Relaxed structures from a DFT study of an ordered monolayer of the thiol C18H38S (R-SH → RS* + H*, R = octadecyl, H* on a surface anion) on bare rutile SnO2(110)

They can include metastable forms, forms that only their symmetry keeps from distorting, and reference structures, such as a clean host or a free molecule. Many lattices were held, and may come from another functional. Learned potentials proposed many of the starting structures, and made any amorphous part.

A slab (36 C, 76 H, 32 O, 2 S and 16 Sn atoms), relaxed in rev-vdW-DF2 with the first 24 atoms held:
162
Lattice="5.2423 3.6658 0 -3.8451 5.4987 0 0 0 54" pbc="T T F"
O 0.697 4.582 1
O 3.318 6.415 1
Sn -0.614 3.666 2.164
Sn 2.007 5.498 2.164
O 0.594 1.937 2.285
O 3.216 3.77 2.285
O -1.823 5.394 2.286
O 0.799 7.226 2.286
Sn 2.619 1.833 2.57
Sn 5.24 3.666 2.57
O 0.697 4.582 3.616
O 3.318 6.415 3.616
O 2.619 1.833 4.556
O 5.24 3.666 4.556
Sn 0.696 4.582 5.634
Sn 3.317 6.415 5.634
O 0.139 2.589 5.745
O 2.76 4.421 5.745
O -1.367 4.743 5.744
O 1.254 6.576 5.744
Sn 1.308 0.917 5.898
Sn 3.93 2.749 5.898
O 2.619 1.833 7.166
O 5.24 3.666 7.166
O 0.685 4.598 7.811
O 3.306 6.431 7.816
Sn 1.997 5.504 9.149
Sn 2.609 1.846 9.216
O 0.556 1.988 9.198
Sn -0.617 3.676 9.15
Sn 5.233 3.675 9.217
O 3.18 3.823 9.197
O -1.798 5.361 9.244
O 0.819 7.191 9.245
O 0.713 4.558 10.529
O 3.319 6.412 10.52
O 2.57 1.895 11.281
O 5.197 3.718 11.281
Sn 1.29 0.939 12.543
Sn 3.9 2.771 12.544
O -1.371 4.805 12.504
O 1.197 6.603 12.523
Sn 0.675 4.612 12.647
Sn 3.287 6.459 12.601
O 0.119 2.589 12.661
O 2.765 4.443 12.654
O 1.421 9.098 13.924
O 2.6 1.84 13.984
H 2.138 2.48 14.588
H 1.833 8.478 14.579
H -0.27 1.695 15.124
S -2.111 3.166 15.069
S 0.961 4.375 15.188
H 3.48 4.545 15.672
C -1.15 1.789 15.763
H -0.146 6.423 15.782
C 0.077 5.508 16.348
H -0.88 5.019 16.592
H -3.198 5.788 16.93
C -0.676 1.991 17.182
H 0.075 2.793 17.187
H 1.731 6.477 17.357
C 0.858 5.858 17.624
C -0.039 0.7 17.698
H -1.493 2.301 17.852
H 4.421 3.596 17.85
H 1.962 4.021 17.909
H 0.186 6.517 18.214
C 1.294 4.679 18.5
H 1.583 1.612 18.776
H 0.41 4.068 18.756
H -1.944 4.607 18.919
C 0.737 0.931 18.987
C -2.582 5.159 19.638
H 2.841 5.753 19.597
H 0.092 1.469 19.71
C 2.001 5.067 19.805
H 3.177 3.255 19.897
H 1.814 8.151 19.874
H 1.303 5.637 20.449
C 2.526 3.847 20.571
H -0.935 6.114 20.654
H 1.679 3.182 20.827
C -1.792 5.46 20.907
H -0.655 3.621 20.954
C -1.291 4.221 21.636
H 4.163 4.833 21.592
H -2.428 6.054 21.594
C 3.307 4.179 21.844
H -2.15 3.574 21.896
H 0.599 7.835 21.889
H 2.668 4.771 22.527
C 3.82 2.938 22.58
H 0.358 5.198 22.635
H 2.962 2.291 22.85
C -0.505 4.557 22.9
H 0.609 2.706 22.983
H 0.254 0.22 23.571
H -1.14 5.171 23.569
C -0.015 3.328 23.657
C 4.628 3.255 23.84
H -0.882 2.697 23.931
H 1.889 6.891 23.901
H 4.011 3.869 24.525
H 1.653 4.297 24.635
C 1.274 7.51 24.585
C 0.784 3.669 24.912
H 0.405 6.881 24.86
H 1.875 1.805 24.995
H 0.162 4.296 25.582
H -2.281 4.783 25.566
C 1.266 2.437 25.672
C 2.085 7.831 25.842
H 3.162 5.954 25.928
H 0.394 1.818 25.957
H 1.475 8.463 26.518
H 2.956 3.386 26.633
C 2.557 6.592 26.604
C 2.081 2.771 26.919
H 1.68 5.98 26.889
H -0.694 6.392 26.999
H 1.475 3.407 27.593
H -0.986 3.86 27.569
C -1.291 7.033 27.679
C -1.867 3.252 27.854
H -0.803 1.368 27.951
H -2.169 6.424 27.969
H -2.469 3.894 28.526
C -1.4 2.016 28.624
H 0.42 7.955 28.631
H 2.962 5.079 28.918
C -0.465 7.356 28.922
H 0.576 5.463 29.006
H 2.787 2.507 29.596
H 0.309 2.945 29.571
C -0.013 6.113 29.685
C -0.575 2.35 29.867
H 0.467 0.457 29.984
H -0.902 5.518 29.971
H -1.169 3.007 30.532
H 1.708 7.007 30.647
C -0.119 1.119 30.651
C 0.814 6.419 30.933
H 4.238 4.195 30.958
H 1.824 4.513 30.997
H 1.607 2.037 31.586
H 0.23 7.072 31.61
C 1.251 5.163 31.686
C 0.714 1.455 31.888
H 0.356 4.581 31.972
H -2.096 5.061 32.012
H 0.132 2.12 32.555
C -2.687 5.721 32.675
H 2.996 6.027 32.673
C 2.09 5.454 32.93
H -3.579 5.135 32.965
H 2.41 4.523 33.427
H 1.521 6.047 33.664
H -0.978 6.656 33.657
C -1.872 6.067 33.92
H -1.534 5.163 34.45
H 1.377 1.169 34.626

A slab (36 C, 76 H, 32 O, 2 S and 16 Sn atoms), relaxed in rev-vdW-DF2 with the first 24 atoms held:
162
Lattice="5.2423 3.6658 0 -3.8451 5.4987 0 0 0 54" pbc="T T F"
O 0.697 4.582 1
O 3.318 6.415 1
Sn -0.614 3.666 2.164
Sn 2.007 5.498 2.164
O 0.594 1.937 2.285
O 3.216 3.77 2.285
O -1.823 5.394 2.286
O 0.799 7.226 2.286
Sn 2.619 1.833 2.57
Sn 5.24 3.666 2.57
O 0.697 4.582 3.616
O 3.318 6.415 3.616
O 2.619 1.833 4.556
O 5.24 3.666 4.556
Sn 0.696 4.582 5.634
Sn 3.317 6.415 5.634
O 0.139 2.589 5.745
O 2.76 4.421 5.745
O -1.367 4.743 5.744
O 1.254 6.576 5.744
Sn 1.308 0.917 5.898
Sn 3.93 2.749 5.898
O 2.619 1.833 7.166
O 5.24 3.666 7.166
O 0.693 4.587 7.818
O 3.318 6.414 7.817
Sn -0.616 3.666 9.146
Sn 2.007 5.499 9.147
O 0.567 1.984 9.232
Sn 5.237 3.671 9.217
O 3.182 3.812 9.231
O -1.797 5.35 9.232
O 0.832 7.187 9.234
Sn -1.223 7.328 9.217
O 0.693 4.587 10.525
O 3.32 6.412 10.528
O 5.225 3.687 11.289
O -1.211 7.31 11.29
O 0.156 2.575 12.622
Sn 3.929 2.75 12.553
O 2.766 4.402 12.6
Sn 0.681 4.606 12.612
O -1.385 4.752 12.602
Sn -2.536 6.413 12.552
Sn 3.335 6.391 12.622
O 1.25 6.597 12.619
O 2.609 1.849 13.977
O 1.409 9.144 13.979
H 2.175 2.496 14.587
H -3.373 4.839 14.579
S 0.791 4.368 15.134
S 3.145 6.592 15.156
H -0.179 1.541 15.641
H 0.443 6.69 15.687
H -1.021 5.707 16.01
C 0.075 5.751 16.115
C -1.122 1.735 16.165
H 3.544 4.462 16.225
H -0.319 3.306 17.308
C -0.844 2.367 17.52
H 1.438 4.975 17.594
C 0.522 5.592 17.573
H 1.578 7.473 17.821
H 0.808 0.996 17.934
H -1.787 2.643 18.02
H -0.236 5.021 18.132
C 0.828 6.866 18.362
C 0.03 1.555 18.491
H -0.074 7.499 18.47
H 1.415 3.142 18.916
H 4.665 4.464 19.023
C 0.703 2.515 19.484
H 2.067 5.593 19.572
C 1.373 6.441 19.734
H -0.06 3.217 19.877
H -2.369 4.32 19.89
H 0.548 6.022 20.343
H -1.694 6.621 20.304
C 2.12 7.497 20.539
C 1.441 1.891 20.665
H 2.939 3.443 20.83
H 1.432 8.299 20.864
H 0.723 1.359 21.319
H 3.474 6.056 21.405
C 2.198 2.941 21.485
H 1.494 3.735 21.802
C 2.821 6.881 21.751
H -0.841 4.681 21.896
H 2.067 6.406 22.41
H -0.248 7.066 22.402
C -1.591 4.206 22.56
C 2.912 2.378 22.714
H 4.438 3.909 22.841
H -2.239 5.029 22.917
H 2.167 1.9 23.382
H -0.225 2.749 23.396
C 3.698 3.423 23.507
C -0.876 3.571 23.752
H 3.015 4.229 23.836
H 0.703 5.042 23.887
H -1.624 3.095 24.417
H 1.245 7.52 24.391
C -0.046 4.57 24.555
C 0.574 8.335 24.723
H 0.73 0.674 24.855
H -0.701 5.393 24.901
H 1.326 3.132 25.413
H -0.169 7.857 25.391
C -0.015 0.194 25.521
C 0.667 3.953 25.756
H -0.684 1.009 25.86
H 2.236 5.436 25.89
H -0.081 3.479 26.422
H -2.48 4.268 26.388
C 1.487 4.963 26.556
C -3.142 5.087 26.728
H 0.827 5.785 26.895
H -1.572 6.572 26.865
H 2.857 3.53 27.425
H 1.354 8.277 27.396
C -2.324 6.1 27.53
C 2.197 4.353 27.763
H 0.861 1.423 27.868
H -1.475 2.168 27.897
H 1.446 3.882 28.428
H -0.962 4.66 28.403
C 3.015 5.365 28.563
C -1.615 5.488 28.739
H 2.355 6.189 28.896
H -0.027 6.955 28.875
H 4.379 3.932 29.445
H -2.368 5.025 29.407
C -0.786 6.494 29.539
C 3.722 4.76 29.775
H 2.408 1.826 29.871
H 0.065 2.558 29.9
H 2.968 4.297 30.443
H 0.559 5.045 30.419
C -0.7 2.111 30.567
C -0.089 5.878 30.752
H -1.354 2.949 30.874
H 1.503 7.338 30.899
H -0.85 5.42 31.413
H 0.631 0.678 31.498
C 0.742 6.876 31.559
C -0.01 1.528 31.8
H 1.596 2.967 31.869
H 0.095 7.707 31.898
H 2.098 5.433 32.427
H 4.469 4.77 32.483
C 0.83 2.558 32.555
H 0.188 3.413 32.832
C 1.44 6.253 32.769
H -2.216 4.074 32.948
H 0.683 5.782 33.424
H -1.683 6.648 33.56
C 2.253 7.264 33.575
C 1.507 2.001 33.805
H 1.61 8.068 33.969
H 2.123 2.766 34.306
H 2.762 6.791 34.43
H 0.76 1.645 34.534

A slab (36 C, 76 H, 32 O, 2 S and 16 Sn atoms), relaxed in rev-vdW-DF2 with the first 24 atoms held:
162
Lattice="-6.4663 3.6658 0 -5.2423 -3.6658 0 0 0 54" pbc="T T F"
O -7.167 -0.917 1
O -4.546 0.916 1
Sn -5.856 0 2.164
Sn -3.235 1.833 2.164
O -4.648 -1.729 2.285
O -9.686 -0.105 2.286
O -2.027 0.104 2.285
O -7.065 1.728 2.286
Sn -2.623 -1.833 2.57
Sn -0.002 0 2.57
O -7.167 -0.917 3.616
O -4.546 0.916 3.616
O -2.624 -1.833 4.556
O -0.003 0 4.556
Sn -7.167 -0.917 5.634
Sn -4.546 0.916 5.634
O -5.103 -1.077 5.745
O -9.231 -0.756 5.744
O -2.482 0.756 5.745
O -6.61 1.077 5.744
Sn -3.934 -2.749 5.898
Sn -1.313 -0.916 5.898
O -2.623 -1.833 7.166
O -0.002 0 7.166
O -7.156 -0.932 7.775
O -4.545 0.915 7.776
Sn -5.838 0.01 9.086
Sn -3.25 1.817 9.085
O -4.672 -1.678 9.221
O -9.647 -0.154 9.187
O -2.064 0.143 9.224
O -7.032 1.676 9.192
Sn -6.465 3.662 9.238
Sn -9.085 1.825 9.268
O -7.173 -0.909 10.378
O -4.555 0.931 10.529
O -6.427 3.621 11.277
O -9.076 1.803 11.36
Sn -7.143 -0.948 12.354
O -5.14 -1.102 12.628
O -2.447 0.779 12.599
O -9.133 -0.753 12.728
Sn -10.412 0.876 12.68
Sn -4.547 0.92 12.69
O -6.646 0.994 12.676
Sn -7.735 2.748 12.661
O -6.422 3.595 13.936
O -2.638 -1.803 14.039
H -3.096 -1.112 14.613
S -4.48 0.547 15.176
H -7.765 -1.698 15.442
H -9.291 -0.761 15.486
H -6.878 2.741 15.485
C -3.554 1.988 15.845
H -4.307 -2.923 16.594
H -5.891 -2.128 16.694
S -7.295 2.782 16.784
C -5.278 -2.943 17.116
C -3.517 1.965 17.377
H -7.122 -0.276 17.455
H -8.718 0.448 17.58
H -2.963 1.072 17.72
H -4.552 1.868 17.759
C -8.118 -0.416 17.92
H -3.496 -1.339 18.498
C -5.104 -2.781 18.617
H -5.1 -0.615 18.644
C -4.472 -1.451 19.007
H -10.952 0.053 19.001
H -6.088 -2.883 19.115
C -7.974 -0.351 19.446
H -6.382 1.117 19.432
H -7.991 1.81 19.585
H -7.355 -1.197 19.799
H -8.966 -0.49 19.919
C -7.36 0.969 19.93
C -4.288 -1.345 20.517
H -2.678 0.093 20.467
H -4.283 0.814 20.608
H -3.665 -2.189 20.87
H -5.27 -1.471 21.015
C -3.662 -0.03 20.962
C -7.174 1.073 21.446
H -5.571 2.528 21.385
H -0.712 -0.427 21.528
H -6.545 0.236 21.803
H -8.153 0.945 21.949
C -6.55 2.401 21.887
H -7.115 -2.166 22.429
C -3.484 0.062 22.474
H -8.719 -1.445 22.57
H -2.866 -0.785 22.826
C -2.856 1.376 22.925
H -4.469 -0.064 22.966
H -9.99 0.308 23.331
C -6.357 2.526 23.401
H -5.128 -2.639 23.475
C -10.97 0.187 23.834
H -5.732 1.689 23.763
H -7.336 2.406 23.906
H -6.306 -0.754 24.381
C -2.677 1.476 24.437
H -7.908 -0.03 24.523
H -2.06 0.63 24.793
C -7.288 -0.873 24.88
H -3.662 1.355 24.931
C -10.777 0.307 25.348
H -9.162 1.748 25.282
H -4.298 -1.194 25.427
H -10.155 -0.534 25.707
C -3.676 -2.037 25.784
H -5.29 -3.477 25.852
H -5.485 0.667 26.334
C -7.104 -0.766 26.391
H -7.086 1.395 26.475
H -6.486 -1.612 26.748
C -6.468 0.55 26.832
H -8.087 -0.884 26.888
H -1.864 -0.487 27.237
C -3.484 -1.922 27.297
H -3.464 0.242 27.379
C -2.846 -0.603 27.737
H -9.33 0.9 27.655
H -4.464 -2.038 27.801
C -6.285 0.654 28.345
H -4.665 2.086 28.297
H -6.265 2.816 28.435
H -5.668 -0.193 28.699
H -7.269 0.535 28.84
C -5.65 1.969 28.793
H -6.282 -2.724 29.189
C -2.659 -0.491 29.25
H -7.882 -1.994 29.324
H -2.042 -1.336 29.609
H -3.641 -0.606 29.749
C -2.023 0.828 29.688
H -9.087 -0.165 30.244
C -5.468 2.077 30.307
H -10.683 0.572 30.371
C -10.071 -0.272 30.742
H -4.854 1.231 30.667
H -6.453 1.965 30.803
H -5.457 -1.286 31.112
H -7.052 -0.551 31.236
C -1.835 0.954 31.2
C -6.437 -1.387 31.615
H -1.215 0.115 31.567
H -2.815 0.846 31.704
H -8.236 1.252 32.156
H -3.352 -1.643 32.258
C -9.886 -0.136 32.253
H -9.284 -0.985 32.629
C -9.221 1.182 32.655
H -10.871 -0.222 32.754
C -6.254 -1.248 33.125
H -5.797 -0.281 33.393
H -5.608 -2.046 33.522
H -7.221 -1.319 33.649
C -9.038 1.35 34.162
H -2.096 -1.352 34.403
H -8.406 0.551 34.581
H -3.54 -2.349 34.688

A slab (32 O and 16 Sn atoms), relaxed in rev-vdW-DF2 with the first 24 atoms held:
48
Lattice="5.2423 3.6658 0 -3.8451 5.4987 0 0 0 54" pbc="T T F"
O 0.697 4.582 1
O 3.318 6.415 1
Sn -0.614 3.666 2.164
Sn 2.007 5.498 2.164
O 0.594 1.937 2.285
O 3.216 3.77 2.285
O -1.823 5.394 2.286
O 0.799 7.226 2.286
Sn 2.619 1.833 2.57
Sn 5.24 3.666 2.57
O 0.697 4.582 3.616
O 3.318 6.415 3.616
O 2.619 1.833 4.556
O 5.24 3.666 4.556
Sn 0.696 4.582 5.634
Sn 3.317 6.415 5.634
O 0.139 2.589 5.745
O 2.76 4.421 5.745
O -1.367 4.743 5.744
O 1.254 6.576 5.744
Sn 1.308 0.917 5.898
Sn 3.93 2.749 5.898
O 2.619 1.833 7.166
O 5.24 3.666 7.166
O 0.688 4.592 7.744
O 3.309 6.426 7.744
Sn -0.618 3.67 9.026
Sn 2.003 5.503 9.026
O 0.552 1.996 9.165
O 3.174 3.829 9.166
O -1.788 5.343 9.195
O 0.833 7.176 9.195
Sn 2.613 1.84 9.295
Sn 5.235 3.672 9.295
O 0.702 4.571 10.391
O 3.323 6.406 10.391
O 2.593 1.869 11.344
O 5.217 3.697 11.344
Sn 0.691 4.588 12.396
Sn 3.307 6.428 12.396
O 0.088 2.655 12.741
O 2.713 4.491 12.741
O -1.34 4.706 12.667
O 1.277 6.536 12.667
Sn 1.299 0.928 12.819
Sn 3.92 2.761 12.818
O -1.223 7.326 14.014
O 1.403 9.152 14.014

A slab (36 C, 76 H, 48 O, 2 S and 24 Sn atoms), relaxed in rev-vdW-DF2 with the first 36 atoms held:
186
Lattice="-9.0874 1.8329 0 1.2239 -7.3316 0 0 0 54" pbc="T T F"
O -0.701 -4.583 1
O -7.167 -0.917 1
O -4.546 0.916 1
Sn -2.011 -5.499 2.164
Sn 0.61 -3.666 2.164
Sn -5.856 0 2.164
O -5.841 -5.604 2.286
O -3.22 -3.771 2.286
O -7.269 -3.562 2.285
O -0.599 -1.938 2.286
O -4.648 -1.729 2.285
O -2.027 0.104 2.285
Sn -5.245 -3.666 2.57
Sn -2.623 -1.833 2.57
Sn -0.002 0 2.57
O -0.701 -4.583 3.616
O -7.167 -0.917 3.616
O -4.546 0.916 3.616
O -5.245 -3.666 4.556
O -2.624 -1.833 4.556
O -0.003 0 4.556
Sn -0.701 -4.582 5.634
Sn -7.167 -0.917 5.634
Sn -4.546 0.916 5.634
O -1.258 -6.576 5.745
O -2.765 -4.422 5.744
O -7.725 -2.91 5.745
O -0.144 -2.589 5.744
O -5.103 -1.077 5.745
O -6.61 1.077 5.744
Sn -6.555 -4.582 5.898
Sn -3.934 -2.749 5.898
Sn -1.313 -0.916 5.898
O -5.245 -3.666 7.166
O -2.623 -1.833 7.166
O -0.002 0 7.166
O -7.18 -0.895 7.747
O -3.307 -6.369 7.786
O -0.754 -4.573 7.792
Sn 0.578 -3.669 9.054
O -7.31 -3.5 9.123
Sn -5.843 0.026 9.05
Sn 1.208 -7.31 9.242
O -5.816 -5.639 9.204
Sn -2.018 -5.484 9.198
O -0.574 -1.972 9.21
O -4.684 -1.674 9.177
O -2.071 0.165 9.153
O -3.202 -3.797 9.273
Sn -5.264 -3.653 9.252
Sn -2.629 -1.81 9.256
O -7.148 -0.954 10.342
O -0.654 -4.582 10.521
O -4.559 0.882 10.495
O 1.142 -7.201 11.271
O -5.356 -3.598 11.322
O -2.638 -1.722 11.324
Sn -7.188 -0.87 12.327
O -6.681 1.086 12.409
O -2.796 -4.38 12.461
O -0.113 -2.525 12.525
Sn -3.375 -6.374 12.62
Sn -3.953 -2.714 12.558
O -5.176 -1.073 12.645
O -1.326 -6.535 12.682
Sn -6.631 -4.563 12.684
Sn -0.715 -4.538 12.662
Sn -1.293 -0.828 12.684
O -7.701 -2.786 12.776
O 1.212 -7.295 13.973
O -5.206 -3.649 13.988
O -2.641 -1.842 13.976
H -2.15 -2.557 14.516
H -4.727 -4.306 14.582
S -5.282 1.054 15.027
S -1.104 -4.257 15.122
H -8.154 -1.076 15.309
H -7.193 -3.371 15.426
H -3.056 0.182 15.41
H -4.796 -1.648 15.78
C 0.445 -3.681 15.93
C -3.947 0.311 16.038
C -7.666 -2.954 16.327
H 0.129 -6.506 16.525
C -4.429 -1.012 16.606
H -2.484 -1.948 16.715
H -2.467 -6.295 16.826
H -6.57 -5.423 16.827
H 0.072 -3.158 16.827
H -6.858 -2.467 16.905
H -4.292 -3.685 17.089
C 0.836 -5.934 17.152
H -5.298 -0.829 17.267
C -3.349 -1.761 17.379
C -7.168 -5.047 17.681
H -0.528 -1.324 17.808
H -2.014 -4.177 17.947
C -3.874 -3.085 17.922
H 0.254 -5.527 18.003
H -2.971 -1.137 18.21
H -7.199 -0.156 18.238
H -6.468 -4.48 18.325
H -3.916 -5.773 18.478
C -8.949 1.096 18.468
H -4.722 -2.883 18.607
C -2.825 -3.913 18.654
H 0.033 -3.466 19.087
C -7.87 0.181 19.053
H -1.567 -6.324 19.225
C -3.403 -5.185 19.264
H -0.505 -0.365 19.289
H -2.356 -3.303 19.449
H -6.656 -2.265 19.599
H -7.234 0.762 19.747
C -8.432 -1.042 19.784
H -4.664 -0.583 19.786
C -2.355 -6.051 19.955
H -4.19 -4.913 19.994
H 0.577 -5.617 20.341
C -7.362 -1.95 20.394
H -2.314 -1.12 20.539
H -0.031 -2.535 20.584
C -4.156 0.01 20.57
H -1.849 -5.459 20.74
H -6.132 -4.387 20.948
C -7.932 -3.195 21.078
H -4.188 -2.715 21.087
H -6.761 -1.374 21.122
C -3.107 -0.852 21.265
H -4.945 0.283 21.299
H -0.131 -0.439 21.625
C -6.87 -4.089 21.719
H -1.843 -3.265 21.832
H 0.428 -4.715 21.853
C -3.68 -2.127 21.875
H -2.606 -0.258 22.053
H -6.858 0.802 22.286
C -7.442 -5.345 22.379
H -3.714 -4.858 22.399
H -6.304 -3.507 22.471
C -2.63 -2.993 22.564
H -4.469 -1.859 22.606
H 0.354 -2.577 22.951
C -7.608 1.103 23.043
H 0.895 -6.878 23.137
H -1.366 -5.403 23.14
C -3.203 -4.266 23.182
H -2.121 -2.399 23.347
H -6.379 -1.336 23.64
C -8.187 -0.148 23.706
H -4.436 0.322 23.724
H -5.832 -5.637 23.797
C -2.15 -5.129 23.873
H -3.989 -3.993 23.914
H -8.258 -2.879 24.274
C -7.139 -1.031 24.386
C -2.714 -6.401 24.502
H 0.146 -1.674 24.456
H -2.082 -0.172 24.474
H -1.64 -4.531 24.651
H -5.903 -3.44 25.012
C -7.73 -2.281 25.04
H -3.925 -1.793 25.097
H -6.597 -0.44 25.148
H -3.504 -6.131 25.229
C -2.871 0.095 25.205
H -7.793 -5.006 25.542
C -6.692 -3.161 25.738
H -1.548 -2.285 25.731
H 0.585 -3.811 25.775
C -3.398 -1.183 25.856
H -1.149 -6.615 25.973
H -5.464 -5.625 26.33
C -7.289 -4.433 26.341
H -3.355 -3.93 26.428
H -6.183 -2.578 26.529
C -2.296 -2.024 26.503
H -4.159 -0.922 26.617
C -6.259 -5.325 27.033
H -8.082 -4.155 27.06
C -2.816 -3.303 27.157
H -1.759 -1.411 27.25
H -7.944 1.087 27.427
H -1.996 -3.908 27.577
H -5.775 -4.801 27.874
H -3.518 -3.074 27.976

A slab (36 C, 76 H, 48 O, 2 S and 24 Sn atoms), relaxed in rev-vdW-DF2 with the first 36 atoms held:
186
Lattice="-9.0874 1.8329 0 1.2239 -7.3316 0 0 0 54" pbc="T T F"
O -0.701 -4.583 1
O -7.167 -0.917 1
O -4.546 0.916 1
Sn -2.011 -5.499 2.164
Sn 0.61 -3.666 2.164
Sn -5.856 0 2.164
O -5.841 -5.604 2.286
O -3.22 -3.771 2.286
O -7.269 -3.562 2.285
O -0.599 -1.938 2.286
O -4.648 -1.729 2.285
O -2.027 0.104 2.285
Sn -5.245 -3.666 2.57
Sn -2.623 -1.833 2.57
Sn -0.002 0 2.57
O -0.701 -4.583 3.616
O -7.167 -0.917 3.616
O -4.546 0.916 3.616
O -5.245 -3.666 4.556
O -2.624 -1.833 4.556
O -0.003 0 4.556
Sn -0.701 -4.582 5.634
Sn -7.167 -0.917 5.634
Sn -4.546 0.916 5.634
O -1.258 -6.576 5.745
O -2.765 -4.422 5.744
O -7.725 -2.91 5.745
O -0.144 -2.589 5.744
O -5.103 -1.077 5.745
O -6.61 1.077 5.744
Sn -6.555 -4.582 5.898
Sn -3.934 -2.749 5.898
Sn -1.313 -0.916 5.898
O -5.245 -3.666 7.166
O -2.623 -1.833 7.166
O -0.002 0 7.166
O -0.684 -4.608 7.747
O -7.112 -0.919 7.788
O -4.563 0.871 7.789
Sn -2.027 -5.525 9.05
O -0.559 -1.999 9.117
Sn -8.444 -1.828 9.053
O -5.794 -5.655 9.16
O -3.185 -3.824 9.172
O -7.291 -3.525 9.21
Sn -2.604 -1.846 9.25
Sn -5.848 -0.008 9.203
O -2.053 0.14 9.207
Sn -9.076 1.812 9.232
Sn -5.236 -3.682 9.262
O -4.666 -1.697 9.274
O -0.735 -4.539 10.335
O -3.298 -6.381 10.515
O -7.208 -0.908 10.509
O -5.183 -3.786 11.338
O -2.525 -1.89 11.321
O -9.031 1.706 11.254
Sn -0.653 -4.628 12.315
O -7.719 -2.981 12.362
O -1.195 -6.563 12.501
O -5.068 -1.127 12.511
Sn -6.574 -4.673 12.648
Sn -3.891 -2.778 12.587
O -6.565 1.019 12.643
O -2.668 -4.426 12.724
O -0.169 -2.704 12.721
Sn -7.151 -0.972 12.655
Sn -1.24 -0.931 12.673
Sn -4.505 0.886 12.656
O -9.079 1.815 13.945
O -5.196 -3.715 13.979
O -2.635 -1.821 14.006
H -3.104 -1.089 14.54
H -5.612 -3.125 14.661
H -1.645 -4.788 15.027
S -7.16 -1.613 15.067
S -4.286 0.531 15.135
H 0.023 -2.02 15.38
H -7.083 1.359 15.688
C -2.142 -5.358 15.829
H -3.934 -4.185 15.924
C -8.209 -0.449 16.018
H -1.989 -2.629 16.359
H 0.968 -7.205 16.541
H -1.349 -5.769 16.477
C -7.529 0.806 16.531
C -3.11 -4.462 16.601
H -8.587 -1.062 16.853
H -6.231 -3.785 17.008
H -4.308 -2.033 17.129
C -2.478 -3.192 17.174
H -6.695 0.536 17.205
C -8.541 1.692 17.255
H -3.57 -5.052 17.415
H -2.439 -0.433 17.621
H 0.554 -5.057 17.829
C -6.703 -4.365 17.824
H -1.683 -3.458 17.897
C -3.514 -2.294 17.858
H 0.069 -0.713 18.074
H -6.656 -1.618 18.318
C -2.924 -1.006 18.434
H -4.757 0.141 18.419
H -5.886 -4.627 18.527
C -7.724 -3.487 18.54
H -4.016 -2.861 18.665
H -1.66 -5.582 18.95
C -7.128 -2.21 19.126
H -2.115 -1.261 19.148
C -3.957 -0.125 19.139
H 0.108 -2.924 19.18
H 0.879 -5.903 19.347
H -7.1 0.525 19.649
C -2.145 -6.181 19.745
H -3.994 -5.054 19.78
H -6.306 -2.477 19.82
C -8.151 -1.354 19.867
H -4.453 -0.711 19.936
H -2.117 -3.438 20.272
H -1.333 -6.455 20.448
C -3.173 -5.318 20.477
H -0.331 -0.792 20.498
C -7.565 -0.073 20.456
H 0.474 -3.786 20.675
H -6.322 -4.673 20.974
C -2.588 -4.037 21.074
H -4.442 -2.921 21.112
H -6.742 -0.333 21.15
C -8.595 0.78 21.193
H -3.646 -5.914 21.281
H -2.573 -1.293 21.593
H 0.448 -5.988 21.822
C -6.787 -5.27 21.782
H -1.77 -4.301 21.772
C -3.619 -3.178 21.809
H 0.027 -1.652 21.998
H -6.763 -2.538 22.305
C -3.039 -1.892 22.399
H -4.891 -0.773 22.435
H -5.964 -5.53 22.477
C -7.817 -4.416 22.518
H -4.086 -3.774 22.616
H -1.795 -6.486 22.934
H 0.005 -3.848 23.138
C -7.234 -3.135 23.11
H -2.217 -2.15 23.095
C -4.072 -1.036 23.134
H 0.804 -6.849 23.323
H -7.232 -0.39 23.655
C -3.489 0.244 23.735
H -4.112 -5.959 23.783
H -6.415 -3.396 23.809
C -8.268 -2.282 23.84
H -4.543 -1.637 23.935
H -2.232 -4.355 24.281
H -2.671 -0.024 24.431
C -3.292 -6.231 24.478
H -0.476 -1.757 24.499
C -7.694 -1.004 24.451
H 0.343 -4.719 24.636
H -6.497 -5.608 25.029
C -2.701 -4.957 25.082
H -4.558 -3.847 25.137
H -6.873 -1.267 25.145
C -8.741 -0.178 25.196
H -4.987 0.499 25.278
H -2.686 -2.224 25.568
H 0.241 -6.982 25.798
H -1.881 -5.228 25.776
C -3.726 -4.098 25.825
C -8.197 1.108 25.816
H -0.111 -2.635 25.987
H -7.03 -3.47 26.369
C -3.138 -2.806 26.391
C 1.04 -7.226 26.523
H -4.998 -1.669 26.46
H -7.392 0.86 26.535
H -4.18 -4.689 26.643
C -7.504 -4.103 27.136
H -2.305 -3.056 27.076
C -4.162 -1.941 27.125
H -0.664 -0.51 27.307
H -3.711 -1.006 27.494
H 0.785 -5.344 27.613
H -6.742 -4.318 27.903
H -4.59 -2.474 27.99
